Relaxed structures: P4/nmm SnO(001) on Pnma SrHfO3(010)

5 cells of SnO(001) on 2 of SrHfO3(010), with [2-10] along [101]; the film is strained by −3.8% and −4.0% in the plane and +3.2% along its normal. The learned potential PET-MAD placed the film on the substrate, for up to three pairs of terminations. DFT then relaxed up to 6 Å on each side of the interface, with the rest of the substrate held and the rest of the film rigid, and the same atoms of each slab alone.

The strained slab of P4/nmm SnO(001) alone (50 O and 50 Sn atoms), relaxed in r2SCAN+rVV10:
100
Lattice="5.7614 5.779 0 -5.7614 5.779 0 0 0 35.84" pbc="T T F"
Sn -0.561 1.048 6.732
Sn 0.591 4.516 6.732
Sn -2.866 5.671 6.731
Sn 1.744 7.983 6.732
Sn -1.713 9.139 6.732
O 0.015 2.782 7.934
O -3.442 3.938 7.934
O 2.32 3.938 7.94
O -1.137 5.094 7.94
O 4.624 5.093 7.934
O -4.593 6.249 7.94
O 1.168 6.249 7.934
O -2.29 7.405 7.934
O 3.472 7.406 7.94
O 0.015 8.561 7.94
Sn 1.743 2.204 9.139
Sn -1.713 3.36 9.138
Sn 2.896 5.672 9.139
Sn -0.561 6.827 9.139
Sn 0.591 10.294 9.139
Sn -0.556 1.043 11.851
Sn 0.597 4.51 11.851
Sn -2.86 5.666 11.851
Sn 1.749 7.978 11.851
Sn -1.708 9.133 11.851
O 0.022 2.775 13.046
O -3.434 3.931 13.046
O 4.631 5.087 13.046
O 1.175 6.243 13.046
O -2.282 7.399 13.046
O 2.325 3.932 13.054
O -1.132 5.088 13.054
O -4.588 6.244 13.054
O 3.478 7.4 13.054
O 0.021 8.555 13.054
Sn 1.751 2.197 14.251
Sn -1.706 3.353 14.251
Sn 2.903 5.665 14.251
Sn -0.554 6.821 14.251
Sn 0.599 10.288 14.251
Sn -0.556 1.043 16.776
Sn 0.597 4.51 16.776
Sn -2.86 5.666 16.776
Sn 1.749 7.978 16.776
Sn -1.708 9.133 16.776
O 0.022 2.775 17.972
O -3.434 3.931 17.972
O 2.325 3.932 17.979
O -1.132 5.088 17.979
O 4.631 5.087 17.972
O -4.588 6.244 17.979
O 1.175 6.243 17.972
O -2.282 7.399 17.972
O 3.478 7.4 17.979
O 0.021 8.555 17.979
Sn 1.751 2.197 19.177
Sn -1.706 3.353 19.177
Sn 2.903 5.665 19.177
Sn -0.554 6.821 19.177
Sn 0.599 10.288 19.177
Sn -0.556 1.043 21.702
Sn 0.597 4.51 21.702
Sn -2.86 5.666 21.702
Sn 1.749 7.978 21.702
Sn -1.708 9.133 21.702
O 0.022 2.775 22.897
O -3.434 3.931 22.897
O 2.325 3.932 22.904
O -1.132 5.088 22.904
O 4.631 5.087 22.897
O -4.588 6.244 22.904
O 1.175 6.243 22.897
O -2.282 7.399 22.897
O 3.478 7.4 22.904
O 0.021 8.555 22.904
Sn 1.751 2.197 24.102
Sn -1.706 3.353 24.102
Sn 2.903 5.665 24.102
Sn -0.554 6.821 24.102
Sn 0.599 10.288 24.102
Sn -0.562 1.05 26.757
Sn 0.591 4.518 26.757
Sn -2.866 5.674 26.757
Sn 1.743 7.985 26.757
Sn -1.714 9.141 26.757
O 0.012 2.784 27.952
O -3.445 3.94 27.952
O 2.318 3.939 27.957
O -1.139 5.095 27.957
O 4.621 5.096 27.952
O -4.596 6.251 27.957
O 1.164 6.252 27.952
O -2.292 7.407 27.952
O 3.47 7.407 27.957
O 0.013 8.563 27.957
Sn 1.741 2.206 29.169
Sn -1.716 3.362 29.169
Sn 2.893 5.673 29.169
Sn -0.563 6.829 29.169
Sn 0.589 10.296 29.169

The interface (20 Hf, 110 O, 50 Sn and 20 Sr atoms), relaxed in r2SCAN+rVV10:
200
Lattice="5.7614 5.779 0 -5.7614 5.779 0 0 0 57.6" pbc="T T F"
O -1.347 4.239 6.611
O -1.528 7.13 6.618
O 4.234 7.13 6.618
O -1.347 10.018 6.611
Hf -2.824 2.899 6.867
Hf -0.056 5.787 6.867
Hf 5.706 5.787 6.867
Hf -2.824 8.678 6.867
O 1.383 1.493 7.049
O -4.259 4.384 7.049
O 1.503 4.384 7.049
O 1.383 7.272 7.049
Sr 0.044 2.965 8.677
Sr -2.925 5.855 8.681
Sr 2.836 5.855 8.681
Sr 0.044 8.744 8.677
O -2.511 2.837 8.806
O -0.365 5.722 8.806
O 5.396 5.722 8.806
O -2.511 8.616 8.806
O 1.238 1.646 10.547
O 1.238 7.425 10.547
O -4.118 4.537 10.55
O 1.643 4.537 10.55
Hf 2.87 2.878 10.852
Hf 0.008 5.767 10.853
Hf 2.87 8.657 10.852
Hf 0.008 11.546 10.853
O -1.258 4.152 11.131
O -1.622 7.042 11.131
O 4.139 7.042 11.131
O -1.259 9.931 11.131
Sr -0.03 2.748 12.876
O 2.488 2.969 12.876
Sr -2.851 5.638 12.876
Sr 2.91 5.638 12.876
O -5.369 5.858 12.876
O 0.393 5.858 12.876
Sr -0.03 8.527 12.876
O 2.488 8.748 12.876
O -1.258 4.152 14.621
O -1.622 7.042 14.621
O 4.139 7.042 14.621
O -1.259 9.931 14.621
Hf 0 0 14.912
Hf -2.881 2.889 14.912
Hf 2.881 2.889 14.912
Hf 0 5.779 14.912
O 1.258 1.627 15.204
O -4.139 4.516 15.204
O 1.622 4.516 15.204
O 1.259 7.406 15.204
O -2.488 2.81 16.949
Sr 0.03 3.031 16.949
O -0.393 5.7 16.949
O 5.369 5.7 16.949
Sr -2.91 5.92 16.949
Sr 2.851 5.92 16.949
O -2.488 8.589 16.949
Sr 0.03 8.81 16.949
O 1.258 1.627 18.694
O -4.139 4.516 18.694
O 1.622 4.516 18.694
O 1.259 7.406 18.694
Hf 0 0 18.985
Hf -2.881 2.889 18.985
Hf 2.881 2.889 18.985
Hf 0 5.779 18.985
O -1.258 4.152 19.277
O -1.622 7.042 19.277
O 4.139 7.042 19.277
O -1.259 9.931 19.277
Sr -0.018 2.747 20.996
O 2.504 2.993 21.023
Sr -2.849 5.62 21.002
Sr 2.891 5.638 20.997
O -5.369 5.869 21.019
O 0.367 5.861 21.027
Sr -0.024 8.513 21.002
O 2.499 8.738 21.024
O -1.201 4.083 22.812
O -1.695 6.986 22.817
O 4.077 6.972 22.818
O -1.187 9.877 22.824
Hf 0.023 0.025 23.081
Hf 2.871 2.923 23.092
Hf 0.002 5.801 23.107
Hf 2.863 8.678 23.098
O 1.192 1.714 23.307
O -4.06 4.592 23.312
O 1.695 4.609 23.323
O 1.165 7.492 23.319
Sr -0.113 3.078 24.92
Sr -2.813 6.008 24.931
Sr 3.016 5.952 24.949
Sr -0.085 8.896 24.945
O -2.543 2.711 25.102
O -0.394 5.631 25.102
O 5.465 5.662 25.096
O -2.53 8.573 25.1
Sn -0.458 2.366 28.341
Sn 0.713 5.825 28.341
Sn 1.765 9.33 28.337
Sn 4.074 4.698 28.354
Sn -2.842 6.956 28.352
O -2.215 2.98 29.441
O 0.121 4.093 29.548
O -1.066 6.382 29.485
O 4.687 6.452 29.518
O -2.257 8.691 29.489
O 1.23 1.766 29.584
O -3.413 5.234 29.599
O 1.234 7.597 29.56
O 0.013 9.894 29.572
O 2.411 5.268 29.663
Sn -1.638 4.668 30.715
Sn 2.98 7.043 30.743
Sn -0.528 8.13 30.719
Sn 1.819 3.504 30.774
Sn -5.141 5.832 30.773
Sn -0.503 2.364 33.309
Sn 4.106 4.676 33.309
Sn 0.649 5.832 33.309
Sn -2.808 6.988 33.309
Sn 1.801 9.299 33.309
O 1.225 1.786 34.512
O -2.232 2.942 34.512
O 0.075 4.097 34.504
O -3.382 5.253 34.504
O 2.377 5.254 34.512
O -1.079 6.41 34.512
O 4.684 6.409 34.504
O 1.227 7.564 34.504
O -2.23 8.72 34.504
O 0.073 9.877 34.512
Sn 1.803 3.519 35.709
Sn -1.654 4.675 35.709
Sn -5.111 5.831 35.709
Sn 2.955 6.987 35.709
Sn -0.502 8.142 35.709
Sn -0.503 2.364 38.234
Sn 4.106 4.676 38.234
Sn 0.649 5.832 38.234
Sn -2.808 6.988 38.234
Sn 1.801 9.299 38.234
O 1.225 1.786 39.437
O -2.232 2.942 39.437
O 0.075 4.097 39.429
O -3.382 5.253 39.429
O 2.377 5.254 39.437
O -1.079 6.41 39.437
O 4.684 6.409 39.429
O 1.227 7.564 39.429
O -2.23 8.72 39.429
O 0.073 9.877 39.437
Sn 1.803 3.519 40.634
Sn -1.654 4.675 40.634
Sn -5.111 5.831 40.634
Sn 2.955 6.987 40.634
Sn -0.502 8.142 40.634
Sn -0.503 2.364 43.159
Sn 4.106 4.676 43.159
Sn 0.649 5.832 43.159
Sn -2.808 6.988 43.159
Sn 1.801 9.299 43.159
O 1.225 1.786 44.362
O -2.232 2.942 44.362
O 0.075 4.097 44.355
O -3.382 5.253 44.355
O 2.377 5.254 44.362
O -1.079 6.41 44.362
O 4.684 6.409 44.355
O 1.227 7.564 44.355
O -2.23 8.72 44.355
O 0.073 9.877 44.362
Sn 1.803 3.519 45.559
Sn -1.654 4.675 45.559
Sn -5.111 5.831 45.559
Sn 2.955 6.987 45.559
Sn -0.502 8.142 45.559
Sn -0.51 2.372 48.215
Sn 4.1 4.684 48.215
Sn 0.643 5.84 48.215
Sn -2.814 6.995 48.215
Sn 1.795 9.307 48.215
O 1.218 1.794 49.414
O -2.239 2.95 49.414
O 0.064 4.106 49.409
O -3.393 5.262 49.409
O 2.37 5.261 49.414
O -1.087 6.417 49.414
O 4.673 6.417 49.409
O 1.217 7.573 49.409
O -2.24 8.729 49.409
O 0.066 9.884 49.414
Sn 1.793 3.527 50.626
Sn -1.664 4.683 50.626
Sn -5.12 5.839 50.626
Sn 2.946 6.995 50.626
Sn -0.511 8.151 50.626
